Relaxed structures from a DFT study of an adlayer of CH3 on Si-terminated CoSi2(111)

They can include metastable forms and reference structures, such as a clean host or a free molecule. Learned potentials proposed many of the starting structures, and made any amorphous part.

A slab (C15Co36H45Si72), relaxed in rev-vdW-DF2 with the first 54 atoms held:
168
Lattice="11.3475 0 0 -5.6737 9.8272 0 0 0 27.5" pbc="T T F"
Si 0 2.184 6
Si 3.783 2.184 6
Si 7.565 2.184 6
Si -1.891 5.46 6
Si 1.891 5.46 6
Si 5.674 5.46 6
Si -3.782 8.735 6
Si 0 8.735 6
Si 3.783 8.735 6
Co 1.891 1.092 6.772
Co 5.674 1.092 6.772
Co 9.456 1.092 6.772
Co 0 4.368 6.772
Co 3.783 4.368 6.772
Co 7.565 4.368 6.772
Co -1.891 7.643 6.772
Co 1.891 7.643 6.772
Co 5.674 7.643 6.772
Si 0 0 7.544
Si 3.783 0 7.544
Si 7.565 0 7.544
Si -1.891 3.276 7.544
Si 1.891 3.276 7.544
Si 5.674 3.276 7.544
Si -3.783 6.552 7.544
Si 0 6.552 7.544
Si 3.783 6.552 7.544
Si 1.891 1.092 9.088
Si 5.674 1.092 9.088
Si 9.456 1.092 9.088
Si 0 4.368 9.088
Si 3.783 4.368 9.088
Si 7.565 4.368 9.088
Si -1.891 7.643 9.088
Si 1.891 7.643 9.088
Si 5.674 7.643 9.088
Co 0 0 9.861
Co 3.783 0 9.861
Co 7.565 0 9.861
Co -1.891 3.276 9.861
Co 1.891 3.276 9.861
Co 5.674 3.276 9.861
Co -3.783 6.552 9.861
Co 0 6.552 9.861
Co 3.783 6.552 9.861
Si 0 2.184 10.633
Si 3.783 2.184 10.633
Si 7.565 2.184 10.633
Si -1.891 5.46 10.633
Si 1.891 5.46 10.633
Si 5.674 5.46 10.633
Si -3.782 8.735 10.633
Si 0 8.735 10.633
Si 3.783 8.735 10.633
Si -1.862 3.302 12.151
Si 1.915 3.293 12.168
Si 5.675 3.313 12.162
Si 3.787 6.534 12.184
Si 7.555 6.549 12.18
Si 0.029 6.553 12.187
Si -1.888 9.805 12.166
Si 1.926 9.784 12.164
Si 5.671 9.794 12.168
Co 0.016 2.187 12.925
Co 7.597 2.198 12.887
Co -1.886 5.49 12.918
Co 3.793 2.204 12.997
Co 1.893 5.452 13.01
Co 5.675 5.473 13.011
Co -3.799 8.715 12.981
Co 0.026 8.723 13.018
Co 3.796 8.695 13.034
Si 5.724 1.122 13.496
Si 1.88 1.094 13.594
Si 9.468 1.087 13.572
Si -0.021 4.357 13.676
Si 7.582 4.359 13.667
Si -1.895 7.649 13.728
Si 3.786 4.407 13.785
Si 1.912 7.62 13.811
Si 5.677 7.636 13.828
Si 0.121 2.141 15.213
Si 7.441 2.124 15.155
Si -1.911 5.513 15.181
Si 3.76 2.385 15.318
Si 1.787 5.379 15.323
Si 5.773 5.421 15.314
Si 0.045 8.592 15.338
Si -3.803 8.669 15.289
Si 3.802 8.805 15.351
Co 5.474 0.947 15.67
Co 2.068 1.007 15.819
Co 9.447 1.256 15.768
Co 7.669 4.219 15.961
Co -0.163 4.25 15.962
Co 3.796 4.554 16.147
Co -1.902 7.7 16.135
Co 1.971 7.538 16.191
Co 5.675 7.607 16.244
Si 7.523 0.1 16.51
Si 0.001 0.15 16.586
Si 5.712 3.076 16.615
Si -0.1 6.447 16.627
Si 1.822 3.2 16.677
Si -3.68 6.43 16.652
Si 3.912 6.639 17.37
H 7.972 3.999 17.69
H 2.346 0.349 17.855
H 3.771 4.033 17.94
H -0.556 4.22 17.866
H 1.527 7.824 17.927
C 7.776 5.09 18.021
H 4.036 0.783 18.076
C -0.256 5.286 18.129
H 6.235 8.078 18.091
C 8.013 0.589 18.291
H 8.321 1.649 18.313
C 4.124 5.011 18.337
C -0.176 0.666 18.426
H -0.618 1.674 18.445
C 2.422 7.301 18.378
C 5.369 7.461 18.426
C 3.228 0.178 18.499
H 5.84 1.467 18.479
C 5.711 2.549 18.471
Si -1.901 8.207 18.482
C 1.803 3.101 18.593
H 5.164 4.877 18.617
H -2.691 5.272 18.635
H 3.209 9.818 18.553
H 6.913 5.018 18.687
H 0.636 5.205 18.745
H -1.072 5.637 18.767
H 0.788 0.678 18.946
H 2.581 2.413 18.938
H 1.99 6.461 18.926
H 10.511 0.033 19.016
H 0.835 2.749 18.951
H 4.77 2.758 18.989
H 5.791 6.639 19.002
H 7.268 0.446 19.081
H 6.534 2.988 19.053
H 1.988 4.066 19.067
H 2.782 8.04 19.1
H 4.822 8.114 19.111
H 0.472 8.923 19.062
H 3.535 5.133 19.256
H 3.004 0.522 19.525
C -0.323 8.354 19.544
H -3.964 7.18 19.758
C -2.912 7.418 19.92
H 0.09 7.399 19.896
H -2.419 6.519 20.322
H -0.635 8.925 20.436
H -2.867 8.179 20.719
Si 9.328 3.035 20.997
H 8.746 0.607 21.31
H 0.389 3.711 21.282
H 7.502 4.749 21.328
H -0.668 5.145 21.326
H 10.512 0.845 21.358
H 6.85 3.093 21.428
C -0.581 4.093 21.636
C 9.546 1.274 21.662
C 7.706 3.731 21.691
H -0.573 4.068 22.742
H 9.513 1.293 22.767
H 7.772 3.773 22.794

A slab (C15Co36H45Si72), relaxed in rev-vdW-DF2 with the first 54 atoms held:
168
Lattice="11.3475 0 0 -5.6737 9.8272 0 0 0 27.5" pbc="T T F"
Si 0 2.184 6
Si 3.783 2.184 6
Si 7.565 2.184 6
Si -1.891 5.46 6
Si 1.891 5.46 6
Si 5.674 5.46 6
Si -3.782 8.735 6
Si 0 8.735 6
Si 3.783 8.735 6
Co 1.891 1.092 6.772
Co 5.674 1.092 6.772
Co 9.456 1.092 6.772
Co 0 4.368 6.772
Co 3.783 4.368 6.772
Co 7.565 4.368 6.772
Co -1.891 7.643 6.772
Co 1.891 7.643 6.772
Co 5.674 7.643 6.772
Si 0 0 7.544
Si 3.783 0 7.544
Si 7.565 0 7.544
Si -1.891 3.276 7.544
Si 1.891 3.276 7.544
Si 5.674 3.276 7.544
Si -3.783 6.552 7.544
Si 0 6.552 7.544
Si 3.783 6.552 7.544
Si 1.891 1.092 9.088
Si 5.674 1.092 9.088
Si 9.456 1.092 9.088
Si 0 4.368 9.088
Si 3.783 4.368 9.088
Si 7.565 4.368 9.088
Si -1.891 7.643 9.088
Si 1.891 7.643 9.088
Si 5.674 7.643 9.088
Co 0 0 9.861
Co 3.783 0 9.861
Co 7.565 0 9.861
Co -1.891 3.276 9.861
Co 1.891 3.276 9.861
Co 5.674 3.276 9.861
Co -3.783 6.552 9.861
Co 0 6.552 9.861
Co 3.783 6.552 9.861
Si 0 2.184 10.633
Si 3.783 2.184 10.633
Si 7.565 2.184 10.633
Si -1.891 5.46 10.633
Si 1.891 5.46 10.633
Si 5.674 5.46 10.633
Si -3.782 8.735 10.633
Si 0 8.735 10.633
Si 3.783 8.735 10.633
Si 7.602 -0.001 12.172
Si -1.869 3.272 12.179
Si 1.891 3.261 12.172
Si 5.694 3.258 12.159
Si -3.766 6.536 12.16
Si 0.024 6.53 12.174
Si 3.779 6.547 12.169
Si -5.656 9.796 12.168
Si -1.877 9.811 12.158
Co 3.802 2.154 12.942
Co 0.021 8.734 12.888
Co -0.001 2.146 12.971
Co 7.584 2.185 12.993
Co 1.878 5.44 12.999
Co -1.867 5.473 12.998
Co 5.675 5.452 12.963
Co -3.748 8.701 12.981
Co 3.793 8.728 13.01
Si 1.899 1.094 13.64
Si 3.79 4.341 13.594
Si 7.549 4.371 13.603
Si 5.672 7.623 13.647
Si 5.696 1.109 13.727
Si 9.456 1.078 13.742
Si -0.001 4.308 13.749
Si 1.912 7.631 13.724
Si -1.841 7.656 13.761
Si 0.054 8.768 15.093
Si 3.794 2.132 15.244
Si 0.004 2.072 15.324
Si 1.828 5.428 15.335
Si 5.771 5.523 15.301
Si -1.79 5.655 15.316
Si -3.586 8.625 15.301
Si 7.538 2.076 15.352
Si 3.665 8.833 15.408
Co 1.916 0.952 15.842
Co 3.827 4.379 15.8
Co 7.75 4.367 15.795
Co 5.727 7.76 15.855
Co 5.594 0.99 16.023
Co -0.094 4.243 16.026
Co 1.764 7.599 15.998
Co 9.444 1.157 16.107
Co -1.656 7.845 16.257
Si 1.956 3.183 16.564
Si 5.767 3.332 16.571
Si 3.805 6.567 16.636
Si -3.7 6.571 16.696
Si 0.001 6.418 16.85
H 6.33 0.144 17.666
H 4.653 0.963 17.694
H -0.426 3.936 17.782
H 5.511 8.672 17.85
H 0.792 0.327 18.039
C -0.288 5.02 18.139
C 5.381 0.296 18.23
H 2.303 8.705 18.267
Si 9.685 0.758 18.441
C 2.196 2.917 18.43
C 5.993 3.317 18.456
C 3.82 6.287 18.532
C 5.637 9.578 18.484
H 3.051 2.243 18.586
H -1.241 5.231 18.641
C 7.363 6.508 18.567
Si -1.24 8.521 18.556
H 6.806 2.614 18.688
H 6.293 4.3 18.826
H 4.272 5.314 18.769
H 6.38 6.087 18.8
H 1.304 2.443 18.86
H 0.522 4.967 18.874
H 2.782 6.286 18.898
H -3.974 7.535 18.941
H 5.084 3.007 18.992
H 2.398 3.85 18.975
H 5.648 0.842 19.146
H -3.209 5.927 19.089
H 4.369 7.074 19.063
C 2.702 9.342 19.078
H 2.375 0.052 19.263
H 0.768 7.226 19.542
H 5.92 9.254 19.497
H 7.532 0.019 19.565
C -2.545 9.254 19.748
H 3.158 8.681 19.83
C -0.219 7.577 19.87
H 8.458 4.022 20.206
H -0.774 6.724 20.289
H 3.715 0.071 20.428
H -3.052 8.506 20.374
H 0.288 3.742 20.484
Si 9.837 1.938 20.558
H -0.06 8.294 20.694
H 7.445 2.732 20.885
C 8.446 3.184 20.92
H 0.973 2.201 21.056
C 0.082 2.845 21.082
H 4.798 7.983 21.281
H 1.85 8.877 21.827
H 8.591 3.603 21.93
H 6.145 8.929 21.958
H -0.061 3.174 22.123
C 5.096 8.634 22.117
Si 9.648 0.321 22.308
C 2.201 9.564 22.608
H 7.173 0.585 22.655
H 5.058 8.028 23.037
H 2.144 9.033 23.573
C 10.201 1.201 23.894
H -0.081 1.472 23.862
H 9.624 2.12 24.079
H 10.051 0.533 24.758

A slab (C15Co36H45Si72), relaxed in rev-vdW-DF2 with the first 54 atoms held:
168
Lattice="11.3475 0 0 -5.6737 9.8272 0 0 0 27.5" pbc="T T F"
Si 0 2.184 6
Si 3.783 2.184 6
Si 7.565 2.184 6
Si -1.891 5.46 6
Si 1.891 5.46 6
Si 5.674 5.46 6
Si -3.782 8.735 6
Si 0 8.735 6
Si 3.783 8.735 6
Co 1.891 1.092 6.772
Co 5.674 1.092 6.772
Co 9.456 1.092 6.772
Co 0 4.368 6.772
Co 3.783 4.368 6.772
Co 7.565 4.368 6.772
Co -1.891 7.643 6.772
Co 1.891 7.643 6.772
Co 5.674 7.643 6.772
Si 0 0 7.544
Si 3.783 0 7.544
Si 7.565 0 7.544
Si -1.891 3.276 7.544
Si 1.891 3.276 7.544
Si 5.674 3.276 7.544
Si -3.783 6.552 7.544
Si 0 6.552 7.544
Si 3.783 6.552 7.544
Si 1.891 1.092 9.088
Si 5.674 1.092 9.088
Si 9.456 1.092 9.088
Si 0 4.368 9.088
Si 3.783 4.368 9.088
Si 7.565 4.368 9.088
Si -1.891 7.643 9.088
Si 1.891 7.643 9.088
Si 5.674 7.643 9.088
Co 0 0 9.861
Co 3.783 0 9.861
Co 7.565 0 9.861
Co -1.891 3.276 9.861
Co 1.891 3.276 9.861
Co 5.674 3.276 9.861
Co -3.783 6.552 9.861
Co 0 6.552 9.861
Co 3.783 6.552 9.861
Si 0 2.184 10.633
Si 3.783 2.184 10.633
Si 7.565 2.184 10.633
Si -1.891 5.46 10.633
Si 1.891 5.46 10.633
Si 5.674 5.46 10.633
Si -3.782 8.735 10.633
Si 0 8.735 10.633
Si 3.783 8.735 10.633
Si 7.582 0.001 12.168
Si 1.855 3.299 12.188
Si 5.708 3.272 12.152
Si 9.448 3.275 12.164
Si 0.073 6.516 12.201
Si 3.756 6.527 12.176
Si -3.734 6.562 12.185
Si -1.853 9.789 12.167
Si 5.661 9.817 12.177
Co 3.785 2.159 12.895
Co -1.826 5.442 12.926
Co 5.697 5.461 12.916
Co -3.76 8.78 12.942
Co -0.047 2.178 12.965
Co 7.567 2.212 12.98
Co 0.039 8.705 12.972
Co 3.772 8.679 12.981
Co 1.893 5.466 13.293
Si 3.837 4.338 13.52
Si 5.668 1.089 13.588
Si 9.415 1.064 13.676
Si 1.869 1.155 13.687
Si 7.602 4.424 13.738
Si -1.871 7.618 13.703
Si 5.725 7.632 13.664
Si -0.031 4.323 13.801
Si 1.884 7.694 13.839
Si 3.839 2.204 15.182
Si 5.459 5.471 15.204
Si 3.876 8.607 15.235
Si -3.809 8.947 15.207
Si -0.338 2.158 15.287
Si 7.673 2.434 15.308
Si -1.745 5.401 15.272
Si -0.026 8.692 15.302
Si 1.54 5.917 15.643
Co 3.347 4.419 15.708
Co 5.803 1.147 15.783
Co 9.3 0.831 16.014
Co 1.819 1.474 16.002
Co 7.443 4.755 16.016
Co -2.134 7.642 15.96
Co 5.861 7.583 15.969
Co 0.182 4.159 16.197
Si 3.788 0.109 16.484
Co 1.961 8.09 16.457
Si 5.512 3.405 16.57
Si 11.31 0.022 16.707
Si 3.692 6.456 16.721
H -0.802 7.704 17.209
Si 2.037 3.555 17.306
H 8.239 3.752 17.3
Si -3.272 6.5 17.63
H 5.883 7.361 17.708
H 2.074 1.435 17.812
H 6.412 1.092 17.895
H -0.758 6.107 17.86
C -1.375 7.014 17.883
C 5.421 8.38 17.896
C 1.24 0.708 17.97
C 8.201 4.622 18.014
Si 2.857 9.782 18.01
H 7.685 2.262 18.145
H 4.373 8.195 18.091
C 4.063 0.126 18.349
Si -0.441 3.892 18.329
H -2.094 4.739 18.327
H 5.298 5.573 18.315
H -3.927 9.629 18.291
C 7.322 1.295 18.483
H 10.129 1.52 18.451
C 5.28 3.249 18.463
C 4.295 5.981 18.47
H -0.575 9.649 18.474
Si 1.243 7.901 18.609
H 4.309 3.64 18.712
H 0.676 1.128 18.8
H 3.95 1.118 18.785
H 5.313 2.221 18.799
H 5.902 8.621 18.843
H 7.636 4.343 18.908
H 3.67 5.194 18.866
H -1.419 7.498 18.86
H -2.227 9.259 18.927
H 6.01 3.805 19.058
C -1.123 2.349 19.152
C 2.248 3.199 19.245
H 1.694 5.499 19.164
H 4.366 6.764 19.225
H 2.891 2.329 19.414
C -3.791 6.949 19.441
H 9.227 2.593 19.537
H 7.081 1.374 19.552
H 1.301 2.954 19.742
C 1.72 6.445 19.699
H 6.554 6.608 19.726
H -3.71 8.019 19.679
H 2.677 4.034 19.807
C 3.586 9.425 19.811
H 4.633 9.731 19.9
H -0.525 2.054 20.029
C -0.68 4.819 20.044
H -0.719 5.907 20.052
H -3.067 6.42 20.081
H 2.723 6.598 20.104
H 5.914 0.024 20.191
H 3.54 8.382 20.151
C 0.509 8.794 20.192
H -1.634 4.444 20.442
H 8.676 0.206 20.515
H -0.382 8.221 20.497
H 1.05 6.4 20.558
H 0.103 4.491 20.744
H 1.265 8.629 20.975

A slab (C15Co36H45Si72), relaxed in rev-vdW-DF2 with the first 54 atoms held:
168
Lattice="11.3475 0 0 -5.6737 9.8272 0 0 0 27.5" pbc="T T F"
Si 0 2.184 6
Si 3.783 2.184 6
Si 7.565 2.184 6
Si -1.891 5.46 6
Si 1.891 5.46 6
Si 5.674 5.46 6
Si -3.782 8.735 6
Si 0 8.735 6
Si 3.783 8.735 6
Co 1.891 1.092 6.772
Co 5.674 1.092 6.772
Co 9.456 1.092 6.772
Co 0 4.368 6.772
Co 3.783 4.368 6.772
Co 7.565 4.368 6.772
Co -1.891 7.643 6.772
Co 1.891 7.643 6.772
Co 5.674 7.643 6.772
Si 0 0 7.544
Si 3.783 0 7.544
Si 7.565 0 7.544
Si -1.891 3.276 7.544
Si 1.891 3.276 7.544
Si 5.674 3.276 7.544
Si -3.783 6.552 7.544
Si 0 6.552 7.544
Si 3.783 6.552 7.544
Si 1.891 1.092 9.088
Si 5.674 1.092 9.088
Si 9.456 1.092 9.088
Si 0 4.368 9.088
Si 3.783 4.368 9.088
Si 7.565 4.368 9.088
Si -1.891 7.643 9.088
Si 1.891 7.643 9.088
Si 5.674 7.643 9.088
Co 0 0 9.861
Co 3.783 0 9.861
Co 7.565 0 9.861
Co -1.891 3.276 9.861
Co 1.891 3.276 9.861
Co 5.674 3.276 9.861
Co -3.783 6.552 9.861
Co 0 6.552 9.861
Co 3.783 6.552 9.861
Si 0 2.184 10.633
Si 3.783 2.184 10.633
Si 7.565 2.184 10.633
Si -1.891 5.46 10.633
Si 1.891 5.46 10.633
Si 5.674 5.46 10.633
Si -3.782 8.735 10.633
Si 0 8.735 10.633
Si 3.783 8.735 10.633
Si 0.028 0.003 12.166
Si 3.81 0.004 12.165
Si 7.593 0.004 12.166
Si 1.866 3.274 12.179
Si 5.649 3.274 12.18
Si 9.431 3.274 12.179
Si -3.76 6.548 12.17
Si 0.023 6.548 12.17
Si 3.805 6.548 12.17
Co -3.74 8.735 12.933
Co 0.041 8.736 12.933
Co 3.825 8.735 12.934
Co -0.046 2.17 12.979
Co 3.736 2.17 12.98
Co 7.519 2.17 12.981
Co -1.87 5.47 12.965
Co 1.912 5.47 12.965
Co 5.695 5.469 12.966
Si 1.845 1.088 13.738
Si 5.627 1.089 13.739
Si 9.41 1.088 13.738
Si 0.016 4.345 13.691
Si 3.798 4.345 13.692
Si 7.581 4.345 13.693
Si -1.856 7.668 13.728
Si 1.925 7.67 13.726
Si 5.709 7.668 13.727
Si -1.829 5.501 15.212
Si 1.953 5.503 15.211
Si 5.736 5.502 15.214
Si -3.709 8.79 15.186
Si 0.069 8.793 15.185
Si 3.857 8.791 15.186
Si -0.128 2.151 15.255
Si 3.656 2.15 15.257
Si 7.438 2.153 15.258
Co 0.063 4.364 16.007
Co 3.844 4.365 16.009
Co 7.628 4.365 16.01
Co 1.673 0.978 16.102
Co 5.463 0.981 16.105
Co 9.237 0.977 16.104
Co -1.816 7.839 16.14
Co 1.963 7.845 16.136
Co 5.75 7.837 16.14
Si -3.686 6.594 16.427
Si 0.096 6.594 16.423
Si 3.877 6.594 16.423
Si -1.828 3.261 16.715
Si 1.954 3.258 16.716
Si 5.737 3.266 16.717
Si -2.522 9.521 17.6
Si 1.258 9.525 17.613
Si 5.038 9.511 17.601
H 1.598 1.18 17.705
H 5.389 1.203 17.702
H 9.174 1.194 17.703
H -0.021 2.072 17.756
H 3.763 2.078 17.757
H 7.553 2.077 17.772
H 0.112 4.408 17.783
H 3.891 4.415 17.789
H 7.68 4.407 17.789
C 0.461 1.128 17.98
C 4.251 1.136 17.976
C 8.039 1.134 17.989
C 0.267 5.516 17.962
C 4.038 5.524 17.968
C 7.835 5.516 17.965
C -1.285 7.909 18.137
C 2.474 7.915 18.143
C 6.287 7.904 18.131
H -3.992 7.684 18.172
H -0.218 7.683 18.176
H 3.541 7.688 18.168
H -2.502 5.578 18.366
H 1.278 5.574 18.364
H 5.044 5.589 18.38
C -1.784 3.284 18.721
C 1.993 3.277 18.721
C 5.775 3.29 18.721
H -1.816 7.149 18.716
H 1.942 7.148 18.709
H 5.759 7.145 18.713
H -0.451 5.726 18.758
H 3.31 5.732 18.756
H 7.117 5.726 18.762
H -4.998 8.752 18.826
H -1.221 8.753 18.836
H 2.545 8.745 18.858
H 4.469 1.173 19.048
H 0.675 1.169 19.053
H 8.265 1.169 19.059
H -1.274 2.408 19.138
H 2.497 2.398 19.137
H 6.292 2.42 19.141
H 0.983 3.292 19.145
H 4.765 3.292 19.146
H 8.555 3.295 19.148
H 2.503 4.147 19.136
H -1.276 4.157 19.133
H 6.272 4.168 19.133
C -3.083 9.381 19.561
C 0.692 9.393 19.572
C 4.483 9.356 19.56
H 1.732 0.139 19.904
H 9.298 0.111 19.91
H 5.511 0.156 19.917
H 4.334 8.324 19.907
H -3.235 8.351 19.913
H 0.536 8.364 19.923
H 5.338 9.75 20.135
H -2.23 9.776 20.135
H 1.548 9.784 20.145

A slab (C15Co36H45Si72), relaxed in rev-vdW-DF2 with the first 54 atoms held:
168
Lattice="11.3475 0 0 -5.6737 9.8272 0 0 0 27.5" pbc="T T F"
Si 0 2.184 6
Si 3.783 2.184 6
Si 7.565 2.184 6
Si -1.891 5.46 6
Si 1.891 5.46 6
Si 5.674 5.46 6
Si -3.782 8.735 6
Si 0 8.735 6
Si 3.783 8.735 6
Co 1.891 1.092 6.772
Co 5.674 1.092 6.772
Co 9.456 1.092 6.772
Co 0 4.368 6.772
Co 3.783 4.368 6.772
Co 7.565 4.368 6.772
Co -1.891 7.643 6.772
Co 1.891 7.643 6.772
Co 5.674 7.643 6.772
Si 0 0 7.544
Si 3.783 0 7.544
Si 7.565 0 7.544
Si -1.891 3.276 7.544
Si 1.891 3.276 7.544
Si 5.674 3.276 7.544
Si -3.783 6.552 7.544
Si 0 6.552 7.544
Si 3.783 6.552 7.544
Si 1.891 1.092 9.088
Si 5.674 1.092 9.088
Si 9.456 1.092 9.088
Si 0 4.368 9.088
Si 3.783 4.368 9.088
Si 7.565 4.368 9.088
Si -1.891 7.643 9.088
Si 1.891 7.643 9.088
Si 5.674 7.643 9.088
Co 0 0 9.861
Co 3.783 0 9.861
Co 7.565 0 9.861
Co -1.891 3.276 9.861
Co 1.891 3.276 9.861
Co 5.674 3.276 9.861
Co -3.783 6.552 9.861
Co 0 6.552 9.861
Co 3.783 6.552 9.861
Si 0 2.184 10.633
Si 3.783 2.184 10.633
Si 7.565 2.184 10.633
Si -1.891 5.46 10.633
Si 1.891 5.46 10.633
Si 5.674 5.46 10.633
Si -3.782 8.735 10.633
Si 0 8.735 10.633
Si 3.783 8.735 10.633
Si 3.778 0.016 12.121
Si 5.707 3.256 12.14
Si -3.747 6.537 12.138
Si 3.792 6.549 12.133
Si -1.856 3.254 12.155
Si 1.91 3.288 12.16
Si 0.053 6.537 12.152
Si 1.938 9.793 12.152
Si 5.674 9.808 12.155
Co 0.016 8.731 12.862
Co 7.61 2.139 13.008
Co 3.809 2.174 13.009
Co -1.839 5.44 13.012
Co 5.724 5.433 12.99
Co -3.752 8.736 12.996
Co 0.041 2.148 13.07
Co 1.931 5.544 13.129
Co 3.744 8.664 13.126
Si 5.691 1.059 13.505
Si 3.802 4.36 13.524
Si -1.853 7.647 13.485
Si 5.705 7.633 13.512
Si 1.932 1.08 13.621
Si 9.476 1.058 13.584
Si 7.596 4.335 13.55
Si 0.043 4.361 13.556
Si 1.749 7.74 13.825
Si -0.414 8.99 15.169
Si -0.639 2.586 15.345
Si 3.147 2.591 15.289
Si 6.881 2.557 15.296
Si 5.04 5.824 15.271
Si -2.566 5.889 15.267
Si -4.437 9.095 15.281
Si 3.08 9.09 15.44
Si 1.235 5.941 15.457
Co -2.466 8.095 15.549
Co 4.995 1.394 15.585
Co -0.681 4.801 15.598
Co 3.098 4.793 15.576
Co 6.899 4.764 15.626
Co 4.993 8.017 15.56
Co 8.813 1.487 15.655
Co 1.226 1.489 15.793
Co 1.273 8.048 16.373
Si 10.674 0.326 16.617
Si 4.989 3.619 16.599
Si 1.229 3.749 16.608
Si 8.792 3.708 16.614
Si 6.931 6.995 16.59
Si -0.782 6.906 16.723
Si 3.294 6.864 16.743
Si 5.919 0.215 17.362
C 1.812 1.181 17.692
H 2.78 1.671 17.823
H 1.951 0.109 17.863
H 8.198 1.05 17.882
H -1.971 9.208 18.284
C 7.219 1.115 18.378
H 1.121 1.565 18.442
H 4.841 6.003 18.436
C 1.463 8.007 18.421
C 10.512 0.242 18.514
H 6.956 2.171 18.453
C 4.982 3.586 18.511
C 8.958 3.661 18.52
C 1.264 3.945 18.499
C 3.89 6.532 18.514
C 7.038 7.174 18.491
H -2.107 6.105 18.627
C -1.141 6.605 18.563
C -1.142 9.825 18.643
H 1.285 5.017 18.728
H 1.506 6.96 18.736
H -1.489 4.193 18.829
H -3.465 7.813 18.774
H 2.375 8.505 18.755
H 3.917 9.537 18.774
H 4.12 0.987 18.864
H 5.064 2.567 18.896
H 9.018 2.637 18.895
H 2.156 3.487 18.943
H 4.043 4.008 18.881
H 5.808 4.177 18.932
H 6.124 7.642 18.865
H 10.458 1.249 18.954
H 0.384 3.501 18.985
H 8.093 4.142 19.003
H -0.383 5.943 18.996
H 7.149 6.205 18.999
H 0.648 8.426 19.014
H 5.686 9.55 18.977
H 3.195 5.907 19.087
H 4.058 7.454 19.082
H -1.185 7.508 19.173
H 7.302 0.708 19.398
H -0.773 9.432 19.602
H 2.321 1.139 20.413
H 5.421 1.852 21.063
H 3.279 4.061 21.141
C 2.218 0.927 21.488
H -3.263 9.679 21.632
H 1.169 1.118 21.765
C 5.179 1.582 22.102
H 5.394 0.509 22.228
C 3.061 3.804 22.189
H 2.01 4.068 22.386
Si 3.386 1.979 22.526
H 5.868 2.138 22.757
H 3.693 4.444 22.824
C 3.09 1.612 24.348
H 3.277 0.551 24.576
H 2.052 1.837 24.637
H 3.753 2.212 24.99
